Relaxed surfaces of Ca2ZrO4 (Pbam)

Miller indices refer to the conventional cell with roughly a = 5.7 Å, b = 9.9 Å, c = 3.3 Å. A slab's termination, or an adsorbate's site, needn't be the most stable one. Unless it was free, the lattice is the bulk crystal's, which may come from another functional.

A (010) slab (4 Ca, 8 O and 2 Zr atoms), relaxed in r2SCAN:
14
Lattice="3.2888 0 0 0 5.7163 0 0 0 23.7801" pbc="T T F"
O 1.644 1.048 7.643
Ca 0 2.373 7.894
O 0 4.355 8.97
Zr 1.644 5.676 9.369
O 0 1.253 9.941
Ca 0 3.244 11.289
O 1.644 4.915 11.309
Ca 0 0.386 12.491
O 1.644 2.057 12.471
O 0 4.111 13.839
Zr 1.644 2.818 14.411
O 0 1.497 14.81
Ca 0 5.231 15.886
O 1.644 3.906 16.137

A (010) slab with F added as an adsorbate (8 Ca, 1 F, 16 O and 4 Zr atoms, net moment 1 μB), relaxed in r2SCAN with the first 18 atoms held:
29
Lattice="-6.5777 0 0 -3.2888 -5.7163 0 0 0 23.7801" pbc="T T F"
O -8.222 -4.668 6.393
O -4.933 -4.668 6.393
Ca -6.578 -3.343 6.644
Ca -3.289 -3.343 6.644
O -6.578 -1.362 7.72
O -3.289 -1.362 7.72
Zr -4.933 -0.04 8.119
Zr -1.644 -0.04 8.119
O -6.578 -4.463 8.691
O -3.289 -4.463 8.691
Ca -6.578 -2.472 10.039
Ca -3.289 -2.472 10.039
O -4.933 -0.801 10.059
O -1.644 -0.801 10.059
Ca -6.578 -5.33 11.241
Ca -3.289 -5.33 11.241
O -8.222 -3.659 11.221
O -4.933 -3.659 11.221
O -6.585 -1.616 12.527
O -3.263 -1.641 12.553
Zr -8.236 -2.962 13.102
Zr -4.908 -2.819 13.254
O -6.563 -4.195 13.5
O -3.267 -4.173 13.658
O -1.282 -1.692 14.643
Ca -3.059 -0.345 14.714
O -4.861 -1.588 14.828
Ca -6.484 -0.127 15.245
F -5.013 -5.174 16.22

A (010) slab with F added as an adsorbate (8 Ca, 1 F, 16 O and 4 Zr atoms, net moment 1 μB), relaxed in r2SCAN with the first 18 atoms held:
29
Lattice="-6.5777 0 0 -3.2888 -5.7163 0 0 0 23.7801" pbc="T T F"
O -8.222 -4.668 6.393
O -4.933 -4.668 6.393
Ca -6.578 -3.343 6.644
Ca -3.289 -3.343 6.644
O -6.578 -1.362 7.72
O -3.289 -1.362 7.72
Zr -4.933 -0.04 8.119
Zr -1.644 -0.04 8.119
O -6.578 -4.463 8.691
O -3.289 -4.463 8.691
Ca -6.578 -2.472 10.039
Ca -3.289 -2.472 10.039
O -4.933 -0.801 10.059
O -1.644 -0.801 10.059
Ca -6.578 -5.33 11.241
Ca -3.289 -5.33 11.241
O -8.222 -3.659 11.221
O -4.933 -3.659 11.221
O -6.571 -1.629 12.544
O -3.301 -1.655 12.557
Zr -8.258 -2.926 13.186
Zr -4.929 -2.923 13.164
O -6.589 -4.224 13.465
O -3.31 -4.232 13.597
Ca -3.265 -0.367 14.734
O -1.624 -1.829 14.824
O -5.101 -1.61 14.75
Ca -0.197 -0.224 15.169
F -5.202 -5.029 16.109

A (010) slab (8 Ca, 16 O and 4 Zr atoms), relaxed in r2SCAN with the first 18 atoms held:
28
Lattice="-6.5777 0 0 -3.2888 -5.7163 0 0 0 23.7801" pbc="T T F"
O -8.222 -4.668 6.393
O -4.933 -4.668 6.393
Ca -6.578 -3.343 6.644
Ca -3.289 -3.343 6.644
O -6.578 -1.362 7.72
O -3.289 -1.362 7.72
Zr -4.933 -0.04 8.119
Zr -1.644 -0.04 8.119
O -6.578 -4.463 8.691
O -3.289 -4.463 8.691
Ca -6.578 -2.472 10.039
Ca -3.289 -2.472 10.039
O -4.933 -0.801 10.059
O -1.644 -0.801 10.059
Ca -6.578 -5.33 11.241
Ca -3.289 -5.33 11.241
O -8.222 -3.659 11.221
O -4.933 -3.659 11.221
O -6.577 -1.602 12.588
O -3.289 -1.602 12.59
Zr -8.222 -2.895 13.16
Zr -4.933 -2.895 13.16
O -6.577 -4.216 13.561
O -3.288 -4.215 13.562
Ca -6.577 -0.482 14.636
Ca -3.289 -0.481 14.636
O -4.932 -1.807 14.886
O -1.645 -1.806 14.886

A (010) slab (8 Ca, 16 O and 4 Zr atoms), relaxed in HSE06+D4 with the first 18 atoms held:
28
Lattice="-6.5777 0 0 -3.2888 -5.7163 0 0 0 23.7801" pbc="T T F"
O -8.222 -4.668 6.393
O -4.933 -4.668 6.393
Ca -6.578 -3.343 6.644
Ca -3.289 -3.343 6.644
O -6.578 -1.362 7.72
O -3.289 -1.362 7.72
Zr -4.933 -0.04 8.119
Zr -1.644 -0.04 8.119
O -6.578 -4.463 8.691
O -3.289 -4.463 8.691
Ca -6.578 -2.472 10.039
Ca -3.289 -2.472 10.039
O -4.933 -0.801 10.059
O -1.644 -0.801 10.059
Ca -6.578 -5.33 11.241
Ca -3.289 -5.33 11.241
O -8.222 -3.659 11.221
O -4.933 -3.659 11.221
O -6.578 -1.614 12.57
O -3.289 -1.614 12.57
Zr -8.222 -2.893 13.142
Zr -4.933 -2.893 13.142
O -6.578 -4.208 13.545
O -3.289 -4.208 13.545
Ca -6.578 -0.48 14.598
Ca -3.289 -0.48 14.598
O -4.933 -1.791 14.844
O -1.644 -1.791 14.844

A (010) slab with F added as an adsorbate (8 Ca, 1 F, 16 O and 4 Zr atoms, net moment 1 μB), relaxed in HSE06+D4 with the first 18 atoms held:
29
Lattice="-6.5777 0 0 -3.2888 -5.7163 0 0 0 23.7801" pbc="T T F"
O -8.222 -4.668 6.393
O -4.933 -4.668 6.393
Ca -6.578 -3.343 6.644
Ca -3.289 -3.343 6.644
O -6.578 -1.362 7.72
O -3.289 -1.362 7.72
Zr -4.933 -0.04 8.119
Zr -1.644 -0.04 8.119
O -6.578 -4.463 8.691
O -3.289 -4.463 8.691
Ca -6.578 -2.472 10.039
Ca -3.289 -2.472 10.039
O -4.933 -0.801 10.059
O -1.644 -0.801 10.059
Ca -6.578 -5.33 11.241
Ca -3.289 -5.33 11.241
O -8.222 -3.659 11.221
O -4.933 -3.659 11.221
O -6.602 -1.605 12.513
O -3.262 -1.64 12.526
Zr -8.241 -2.956 13.069
Zr -4.911 -2.786 13.23
O -6.569 -4.165 13.5
O -3.266 -4.126 13.665
O -1.208 -1.61 14.514
Ca -3.034 -0.327 14.675
O -4.838 -1.548 14.789
Ca -6.44 -0.081 15.231
F -4.991 -5.244 16.236
